Relaxed structures: Im-3m Mo(110) on P-43m Cu3NbSe4(100)

9 cells of Mo(110) on 2 of Cu3NbSe4(100), with [1-12] along [011]; the film is strained by +3.1% and −2.8% in the plane and −0.2% along its normal. The learned potential PET-MAD placed the film on the substrate, for up to three pairs of terminations. DFT then relaxed up to 6 Å on each side of the interface, with the rest of the substrate held and the rest of the film rigid, and the same atoms of each slab alone.

The interface (Cu24Mo54Nb8Se32), relaxed in r2SCAN+rVV10:
118
Lattice="5.6223 5.6223 0 -5.6223 5.6223 0 0 0 48" pbc="T T F"
Cu 2.804 2.813 7.349
Se 1.373 1.376 8.485
Se -1.383 4.239 8.463
Se 1.382 7.003 8.46
Se -1.377 9.865 8.483
Nb 2.81 8.432 9.795
Nb 2.809 2.81 9.934
Cu -0.012 2.856 9.886
Cu -2.77 5.608 9.884
Cu 2.76 5.633 9.885
Cu 0.01 8.381 9.885
Se 1.393 4.223 11.321
Se -1.401 7.014 11.319
Se 4.21 7.029 11.255
Se 1.406 9.831 11.255
Cu -2.811 2.811 12.677
Cu 2.811 2.811 12.677
Se 1.397 1.397 14.074
Se -1.397 4.226 14.074
Se 4.226 4.226 14.074
Se 1.397 7.019 14.074
Nb -2.811 2.811 15.489
Cu 0 2.811 15.489
Nb 2.811 2.811 15.489
Cu -2.811 5.622 15.489
Cu 2.811 5.622 15.489
Cu 0 8.433 15.489
Se -1.397 1.397 16.903
Se -4.226 4.226 16.903
Se 1.397 4.226 16.903
Se -1.397 7.019 16.903
Cu -2.811 2.811 18.3
Cu 2.811 2.811 18.3
Se 1.397 1.397 19.697
Se -1.397 4.226 19.697
Se 4.226 4.226 19.697
Se 1.397 7.019 19.697
Nb -2.811 2.811 21.111
Cu 0 2.811 21.111
Nb 2.811 2.811 21.111
Cu -2.811 5.622 21.111
Cu 2.811 5.622 21.111
Cu 0 8.433 21.111
Se -1.397 1.397 22.525
Se -4.226 4.226 22.525
Se 1.397 4.226 22.525
Se -1.397 7.019 22.525
Cu -2.811 2.812 23.935
Cu -2.786 8.45 23.947
Se -1.265 4.181 25.025
Se 1.223 1.555 25.057
Se 1.273 7.371 25.408
Se -1.384 9.629 25.446
Cu -2.85 5.651 25.721
Cu 3.089 5.995 25.745
Cu -0.004 2.928 26.562
Nb -2.721 3.04 26.948
Nb -2.978 8.208 27.06
Se -1.176 1.197 27.653
Se 1.257 4.584 27.704
Se -4.296 4.967 27.662
Cu 0.729 7.383 27.731
Cu -0.773 9.447 27.745
Se -1.471 6.273 27.752
Mo 0.16 2.856 29.465
Mo -3.593 6.569 29.616
Mo 1.342 9.059 29.703
Mo 2.726 4.061 29.763
Mo -1.718 4.684 29.772
Mo 5.119 5.396 29.791
Mo 0.764 5.9 29.843
Mo 3.175 7.241 29.805
Mo -1.08 7.823 29.767
Mo -0.168 1.275 31.896
Mo 2.303 2.521 31.884
Mo -2.047 3.127 31.912
Mo 0.451 4.37 31.923
Mo -3.917 5.021 31.926
Mo 2.942 5.638 31.952
Mo -1.444 6.268 31.951
Mo 1.047 7.5 31.977
Mo -0.778 9.409 31.952
Mo 0.133 2.828 34.136
Mo 2.629 4.079 34.143
Mo -1.737 4.707 34.149
Mo -3.621 6.577 34.143
Mo 3.261 7.202 34.144
Mo -1.135 7.833 34.147
Mo 1.398 9.083 34.147
Mo 5.132 5.332 34.151
Mo 0.751 5.958 34.154
Mo -0.181 1.269 36.369
Mo 2.318 2.518 36.369
Mo -2.054 3.143 36.369
Mo 0.444 4.392 36.369
Mo -3.929 5.017 36.369
Mo 2.943 5.641 36.369
Mo -1.43 6.266 36.369
Mo 1.069 7.516 36.369
Mo -0.805 9.39 36.369
Mo 0.13 2.827 38.589
Mo 2.629 4.076 38.589
Mo -1.744 4.701 38.589
Mo 5.128 5.325 38.589
Mo 0.755 5.95 38.589
Mo -3.618 6.575 38.589
Mo 3.253 7.199 38.589
Mo -1.119 7.824 38.589
Mo 1.379 9.073 38.589
Mo -0.181 1.267 40.713
Mo 2.317 2.516 40.713
Mo -2.055 3.141 40.713
Mo 0.443 4.39 40.713
Mo -3.93 5.015 40.713
Mo 2.942 5.64 40.713
Mo -1.431 6.264 40.713
Mo 1.068 7.514 40.713
Mo -0.806 9.388 40.713

The strained slab of Im-3m Mo(110) alone (Mo54), relaxed in r2SCAN+rVV10:
54
Lattice="5.6223 5.6223 0 -5.6223 5.6223 0 0 0 24" pbc="T T F"
Mo 0.145 2.839 6.539
Mo 2.644 4.089 6.539
Mo -1.729 4.713 6.539
Mo 5.143 5.338 6.539
Mo 0.77 5.963 6.539
Mo -3.603 6.587 6.539
Mo 3.268 7.212 6.539
Mo -1.104 7.837 6.539
Mo 1.394 9.086 6.539
Mo -0.168 1.278 8.649
Mo 2.331 2.528 8.649
Mo -2.042 3.152 8.649
Mo 0.457 4.402 8.649
Mo -3.916 5.027 8.649
Mo 2.956 5.651 8.649
Mo -1.417 6.276 8.649
Mo 1.081 7.525 8.649
Mo -0.793 9.399 8.649
Mo 0.145 2.84 10.884
Mo 2.644 4.089 10.884
Mo -1.729 4.714 10.884
Mo 5.143 5.338 10.884
Mo 0.77 5.963 10.884
Mo -3.603 6.588 10.884
Mo 3.269 7.212 10.884
Mo -1.104 7.837 10.884
Mo 1.395 9.086 10.884
Mo -0.167 1.278 13.103
Mo 2.332 2.527 13.103
Mo -2.041 3.152 13.103
Mo 0.458 4.401 13.103
Mo -3.915 5.026 13.103
Mo 2.956 5.651 13.103
Mo -1.416 6.275 13.103
Mo 1.082 7.525 13.103
Mo -0.792 9.399 13.103
Mo 0.143 2.836 15.323
Mo 2.642 4.085 15.323
Mo -1.731 4.71 15.323
Mo 5.141 5.334 15.323
Mo 0.768 5.959 15.323
Mo -3.605 6.584 15.323
Mo 3.267 7.208 15.323
Mo -1.106 7.833 15.323
Mo 1.393 9.082 15.323
Mo -0.168 1.276 17.447
Mo 2.331 2.525 17.447
Mo -2.042 3.15 17.447
Mo 0.457 4.399 17.447
Mo -3.916 5.024 17.447
Mo 2.955 5.649 17.447
Mo -1.417 6.273 17.447
Mo 1.081 7.523 17.447
Mo -0.793 9.397 17.447
